Relaxed surfaces of SbSnBa2O6 (R3m)

Miller indices refer to the conventional cell with roughly a = 5.9 Å, c = 29.5 Å. A slab's termination, or an adsorbate's site, needn't be the most stable one. Unless it was free, the lattice is the bulk crystal's, which may come from another functional.

A (01-12) slab (12 Ba, 36 O, 6 Sb and 6 Sn atoms), relaxed in r2SCAN+rVV10 with the first 22 atoms held:
60
Lattice="5.8928 0 0 0 10.2767 0 0 0 30.2128" pbc="T T F"
Sn 2.946 2.02 12.716
Sb 0 7.062 12.682
Ba 0 0.263 13.902
O 2.946 0.319 13.946
O 1.483 2.841 13.899
O 4.41 2.841 13.899
O 0 5.352 13.917
Ba 2.946 5.426 13.91
O 1.548 8.14 14.007
O 4.345 8.14 14.007
Sn 0 3.657 15.093
Sb 2.946 8.929 15.139
O 0 1.99 16.322
Ba 2.946 2.018 16.32
O 1.447 4.523 16.281
O 4.446 4.523 16.281
Ba 0 7.153 16.319
O 2.946 7.338 16.293
O 1.493 9.763 16.321
O 4.4 9.763 16.321
Sn 0 0.331 17.531
Sb 2.946 5.373 17.497
Sn 0 3.648 8.004
Ba 0 7.391 9.103
Ba 2.946 1.674 9.18
O 1.422 4.424 9.221
O 4.471 4.424 9.221
O 0 1.974 9.268
O 2.946 7.055 9.322
O 1.419 9.745 9.366
O 4.473 9.745 9.366
Sn 2.946 5.325 10.19
Sb 0 0.306 10.328
Ba 2.946 8.751 11.335
Ba 0 3.695 11.51
O 2.946 3.719 11.544
O 1.429 1.136 11.568
O 4.464 1.136 11.568
O 1.447 6.258 11.644
O 4.446 6.258 11.644
O 0 8.791 11.623
Ba 0 3.668 18.635
O 0 8.828 18.631
O 1.435 1.198 18.72
O 4.458 1.198 18.72
O 2.946 3.706 18.72
O 1.39 6.231 18.707
O 4.503 6.231 18.707
Ba 2.946 8.986 18.888
Sb 0 7.169 19.885
Sn 2.946 2.018 19.973
O 1.426 7.94 20.894
O 4.467 7.94 20.894
O 2.946 0.406 21.039
Ba 2.946 5.806 21.029
Ba 0 0.036 21.083
O 1.437 3.053 21.062
O 4.456 3.053 21.062
O 0 5.45 21.118
Sb 0 3.776 22.125

A (01-12) slab (12 Ba, 36 O, 6 Sb and 6 Sn atoms), relaxed in r2SCAN+rVV10 with the first 30 atoms held:
60
Lattice="5.8928 0 0 0 10.2767 0 0 0 31.4216" pbc="T T F"
Ba 0 0.256 12.712
O 2.946 0.441 12.686
O 1.493 2.865 12.714
O 4.4 2.865 12.714
O 0 5.369 12.716
Ba 2.946 5.397 12.713
O 1.447 7.902 12.675
O 4.446 7.902 12.675
Sn 0 3.71 13.924
Sb 2.946 8.752 13.89
Ba 2.946 1.952 15.11
O 1.464 4.53 15.108
O 4.429 4.53 15.108
O 2.946 7.042 15.126
Ba 0 7.115 15.119
O 0 2.009 15.155
O 1.399 9.83 15.216
O 4.494 9.83 15.216
Sb 0 0.342 16.348
Sn 2.946 5.346 16.301
O 1.453 1.176 17.53
O 4.44 1.176 17.53
Ba 0 3.707 17.529
O 2.946 3.68 17.531
O 1.5 6.212 17.49
O 4.393 6.212 17.49
Ba 2.946 8.843 17.528
O 0 9.028 17.502
Sn 2.946 2.02 18.74
Sb 0 7.062 18.706
O 2.946 6.932 8.063
Sn 2.946 5.55 9.334
Ba 2.946 9.156 9.939
O 2.946 3.655 10.113
Ba 0 3.408 10.311
O 0 8.738 10.434
O 1.498 1.218 10.502
O 4.394 1.218 10.502
O 1.435 5.9 10.532
O 4.458 5.9 10.532
Sb 2.946 2.028 11.425
Sn 0 7.033 11.358
O 2.946 0.18 19.714
Ba 0 0.364 19.894
O 0 5.362 19.869
Ba 2.946 5.375 19.873
O 1.537 2.778 20.003
O 4.356 2.778 20.003
O 1.553 7.939 19.986
O 4.339 7.939 19.986
Sb 2.946 8.976 21.104
Sn 0 3.76 21.346
O 1.511 9.897 22.014
O 4.382 9.897 22.014
Ba 2.946 1.846 22.166
O 1.529 5.113 22.306
O 4.364 5.113 22.306
Ba 0 7.63 22.262
O 2.946 7.532 22.582
Sb 2.946 5.758 23.43

A (0001) slab (16 Ba, 48 O, 8 Sb and 8 Sn atoms), relaxed in r2SCAN+rVV10 with the first 42 atoms held:
80
Lattice="5.8928 0 0 0 10.2067 0 0 0 35.1943" pbc="T T F"
Sn 2.946 1.701 12.851
Sn 0 6.804 12.851
O 1.483 0.856 14.017
O 4.41 0.856 14.017
Ba 0 3.402 14.042
O 2.946 3.391 14.017
O 1.464 5.959 14.017
O 4.429 5.959 14.017
O 0 8.495 14.017
Ba 2.946 8.506 14.042
Sn 0 0 15.182
Sn 2.946 5.103 15.182
O 0 1.67 16.393
O 1.5 4.268 16.393
O 4.393 4.268 16.393
O 2.946 6.774 16.393
O 1.447 9.372 16.393
O 4.446 9.372 16.393
Ba 2.946 1.701 16.46
Ba 0 6.804 16.46
Sb 0 3.402 17.597
Sb 2.946 8.506 17.597
Ba 0 0 18.887
Ba 2.946 5.103 18.887
O 2.946 0.086 19.053
O 1.548 2.509 19.053
O 4.345 2.509 19.053
O 0 5.189 19.053
O 1.399 7.612 19.053
O 4.494 7.612 19.053
Sb 2.946 1.701 20.172
Sb 0 6.804 20.172
Ba 0 3.402 21.282
Ba 2.946 8.506 21.282
O 1.493 0.862 21.35
O 4.4 0.862 21.35
O 2.946 3.379 21.35
O 1.453 5.965 21.35
O 4.44 5.965 21.35
O 0 8.483 21.35
Sn 0 0 22.548
Sn 2.946 5.103 22.548
Sb 0 0.015 8.209
O 1.432 9.415 9.244
O 4.46 9.415 9.244
O 0 1.634 9.29
Ba 2.946 2.057 9.322
Ba 0 6.525 9.257
O 2.946 6.924 9.331
O 1.421 4.171 9.42
O 4.472 4.171 9.42
Sb 2.946 8.491 10.4
Sb 0 3.415 10.461
Ba 2.946 5.16 11.506
O 2.946 10.202 11.524
O 1.42 2.506 11.613
O 4.473 2.506 11.613
O 1.46 7.709 11.595
O 4.433 7.709 11.595
O 0 5.084 11.652
Ba 0 10.187 11.723
O 1.492 4.197 23.645
O 4.401 4.197 23.645
O 2.946 6.812 23.61
O 0 1.73 23.668
Ba 2.946 1.732 23.71
O 1.499 9.431 23.664
O 4.393 9.431 23.664
Ba 0 6.706 23.957
Sn 0 3.377 24.928
Sn 2.946 8.518 24.876
O 1.498 7.698 25.936
O 4.395 7.698 25.936
O 0 5.002 25.985
O 2.946 0.046 26.136
O 1.512 2.431 26.051
O 4.38 2.431 26.051
Ba 2.946 5.448 26.133
Ba 0 9.768 26.103
Sb 2.946 1.708 27.126

A (10-17) slab (16 Ba, 48 O, 8 Sb and 8 Sn atoms), relaxed in r2SCAN+rVV10 with the first 27 atoms held:
80
Lattice="5.8928 0 0 -2.9464 15.3568 0 0 0 28.6902" pbc="T T F"
Sb 0 0.11 12.429
Ba 2.946 6.394 12.794
O 0 6.455 12.756
O -1.447 14.035 12.816
O 1.447 14.035 12.816
Sn 0 12.623 13.227
O 2.946 3.601 13.394
Ba 0 3.563 13.577
O -1.483 11.223 13.59
O 1.483 11.223 13.59
Sn 2.946 9.832 13.961
O -1.453 8.407 14.345
O 1.453 8.407 14.345
Ba 2.946 0.711 14.385
O 0 0.693 14.456
Sb 0 7.012 14.729
O 1.399 5.68 15.086
O 4.494 5.68 15.086
O 0 13.215 15.212
Ba 2.946 13.222 15.186
Sb 2.946 4.067 15.651
O 1.447 2.635 16.038
O 4.446 2.635 16.038
Ba 0 10.351 16.017
O 2.946 10.412 15.978
Sn 0 1.223 16.45
O 0 7.558 16.616
Sb 2.945 13.631 7.736
O 0 0.162 7.979
O 2.941 7.809 8.148
Ba 0.002 8.057 8.237
O 0.002 5.313 8.801
Ba 2.947 5.384 8.893
O -1.503 13.084 9.021
O 1.504 13.084 9.026
Sb 0.003 11.512 9.09
Ba 0.002 2.168 9.461
O -1.42 9.993 9.726
O 1.423 10 9.727
O 2.945 2.278 9.771
Sn 2.946 8.661 9.969
Ba -0.001 14.863 10.287
O 1.481 7.183 10.487
O 4.405 7.176 10.487
O 2.949 15.068 10.611
Sn 0 5.775 10.749
O -0.001 12.077 11.134
Ba 2.947 12.052 11.097
O 1.483 4.305 11.193
O 4.415 4.302 11.194
Sb 2.948 2.956 11.557
Ba 0.001 9.253 11.937
O 2.946 9.2 12.037
O 1.464 1.551 12.181
O 4.428 1.551 12.18
Ba 2.948 7.624 16.735
O -1.477 15.208 16.865
O 1.476 15.207 16.864
Sn 0.001 13.76 17.184
Ba 0.001 4.684 17.474
O -1.497 12.295 17.474
O 1.495 12.292 17.473
O 2.949 4.454 17.607
Sb 2.946 10.94 17.965
O -1.48 9.616 18.23
O 1.48 9.615 18.229
Ba 2.946 1.697 18.42
O -0.004 1.892 18.408
Sb 0.002 7.975 18.841
O 1.498 6.533 18.871
O 4.399 6.531 18.876
O 0.001 14.141 19.15
Ba 2.949 14.334 19.287
Sn 2.947 5.219 19.443
Ba -0.001 11.521 19.737
O 2.945 11.671 19.76
O 1.549 3.834 19.998
O 4.33 3.819 20.005
Sn 0.001 2.653 20.301
O 0.016 0.952 21.124

A (10-11) slab (12 Ba, 36 O, 6 Sb and 6 Sn atoms), relaxed in r2SCAN+rVV10 with the first 30 atoms held:
60
Lattice="5.8928 0 0 -2.9464 9.8452 0 0 0 31.5165" pbc="T T F"
Sn 2.946 8.226 12.305
Ba 2.946 4.683 12.927
O 0 4.754 12.937
O -1.5 9.563 12.918
O 1.5 9.563 12.918
Sb 2.946 1.054 13.563
O 1.399 2.642 14.192
O 4.494 2.642 14.192
Ba 0 7.397 14.178
O 2.946 7.374 14.193
Sb 0 3.884 14.794
Ba 0 0.227 15.435
O -1.453 5.189 15.417
O 1.453 5.189 15.417
O 2.946 0.167 15.477
Sn 2.946 6.518 16.059
O 0 3.061 16.578
Ba 2.946 2.912 16.691
O -1.483 7.812 16.69
O 1.483 7.812 16.69
Sn 0 9.108 17.332
O 1.5 0.6 17.945
O 4.393 0.6 17.945
Ba 0 5.565 17.953
O 2.946 5.636 17.964
Sb 0 1.935 18.59
O 1.548 3.524 19.218
O 4.345 3.524 19.218
O 0 8.256 19.219
Ba 2.946 8.279 19.204
O 2.946 4.137 8.118
Ba 0 3.699 8.195
O 0 6.366 9.21
O 1.53 1.799 9.314
O 4.363 1.799 9.314
Ba 2.946 6.507 9.358
Sb 2.946 3.035 9.705
Ba 0 9.363 10.243
O 2.946 9.003 10.475
O 1.527 4.236 10.578
O 4.366 4.236 10.578
Sn 0 5.642 11.072
Ba 0 1.87 11.487
O 2.946 1.929 11.81
O -1.474 6.875 11.784
O 1.474 6.875 11.784
Sb 2.946 4.82 19.821
Ba 2.946 1.116 20.39
O -1.498 5.973 20.37
O 1.498 5.973 20.37
O 0 1.407 20.478
Sn 0 7.55 21.317
Ba 0 4.016 21.515
O -1.513 9.05 21.539
O 1.513 9.05 21.539
O 2.946 3.757 21.746
Sn 0 0.379 22.216
O 1.411 1.726 22.926
O 4.482 1.726 22.926
Sb 2.946 2.792 23.467

A (0001) slab (24 Ba, 72 O, 12 Sb and 12 Sn atoms), relaxed in r2SCAN+rVV10 with the first 63 atoms held:
120
Lattice="10.2067 0 0 5.1034 8.8393 0 0 0 35.1943" pbc="T T F"
Sn 6.804 0 12.851
Sn 1.701 2.946 12.851
Sn 6.804 5.893 12.851
Ba 3.402 0 14.042
O 8.495 0 14.017
O 0.856 1.483 14.017
O 5.959 1.464 14.017
O 3.391 2.946 14.017
Ba 8.506 2.946 14.042
O 5.959 4.429 14.017
O 11.063 4.41 14.017
Ba 3.402 5.893 14.042
O 8.495 5.893 14.017
O 5.959 7.356 14.017
O 11.063 7.376 14.017
Sn 0 0 15.182
Sn 5.103 2.946 15.182
Sn 10.207 5.893 15.182
O 1.67 0 16.393
O 9.372 1.447 16.393
O 4.268 1.5 16.393
O 6.774 2.946 16.393
O 4.268 4.393 16.393
O 9.372 4.446 16.393
O 11.877 5.893 16.393
O 9.372 7.339 16.393
O 4.268 7.393 16.393
Ba 6.804 0 16.46
Ba 1.701 2.946 16.46
Ba 6.804 5.893 16.46
Sb 3.402 0 17.597
Sb 8.506 2.946 17.597
Sb 3.402 5.893 17.597
Ba 0 0 18.887
Ba 5.103 2.946 18.887
Ba 10.207 5.893 18.887
O 5.189 0 19.053
O 7.612 1.399 19.053
O 2.509 1.548 19.053
O 10.292 2.946 19.053
O 2.509 4.345 19.053
O 7.612 4.494 19.053
O 5.189 5.893 19.053
O 7.612 7.292 19.053
O 12.715 7.44 19.053
Sb 6.804 0 20.172
Sb 1.701 2.946 20.172
Sb 6.804 5.893 20.172
Ba 3.402 0 21.282
Ba 8.506 2.946 21.282
Ba 3.402 5.893 21.282
O 8.483 0 21.35
O 0.862 1.493 21.35
O 5.965 1.453 21.35
O 3.379 2.946 21.35
O 5.965 4.44 21.35
O 11.069 4.4 21.35
O 8.483 5.893 21.35
O 5.965 7.346 21.35
O 11.069 7.386 21.35
Sn 0 0 22.548
Sn 5.103 2.946 22.548
Sn 10.207 5.893 22.548
Sb 0 0 8.285
O 1.608 0 9.342
Ba 6.447 0 9.251
O 9.402 1.392 9.342
Ba 1.88 3.256 9.251
Ba 6.983 5.584 9.251
O 4.299 7.446 9.343
O 4.084 1.436 9.441
O 6.921 2.82 9.441
O 9.408 4.255 9.441
O 4.304 4.584 9.441
O 12.025 6.02 9.441
O 9.188 7.404 9.441
Sb 3.337 0 10.451
Sb 8.538 2.89 10.451
Sb 3.435 5.949 10.451
Ba 5.103 2.947 11.452
Ba 10.207 5.893 11.452
O 5.105 0 11.644
O 2.551 4.418 11.644
O 7.654 4.421 11.644
O 2.498 1.393 11.681
O 7.75 1.467 11.681
O 10.164 2.86 11.681
O 5.061 5.978 11.681
O 7.602 7.445 11.681
O 12.854 7.372 11.681
Ba 0 0 11.755
Ba 6.804 -0.001 23.662
O 9.322 1.423 23.742
O 4.314 1.469 23.743
O 6.825 2.946 23.694
O 4.315 4.424 23.742
O 9.322 4.47 23.743
Ba 6.804 5.893 23.662
O 11.881 5.949 23.742
O 4.243 7.348 23.695
O 9.346 7.384 23.694
O 6.778 8.784 23.742
Ba 1.701 2.946 23.856
Sn 8.431 2.946 24.919
Sn 3.439 5.957 24.919
Sn 8.543 8.774 24.919
O 2.623 1.348 26.006
O 10.063 2.946 26.006
O 2.623 4.543 26.005
Ba 0.211 0.365 26.062
O 7.465 1.485 26.098
Ba 4.681 2.946 26.063
O 7.463 4.405 26.1
Ba 10.417 5.527 26.063
O 5.185 6.063 26.101
O 7.76 7.207 26.098
O 12.864 7.522 26.101
O 10.29 8.666 26.1
Sb 6.804 -0.001 27.141
Sb 6.804 5.892 27.141
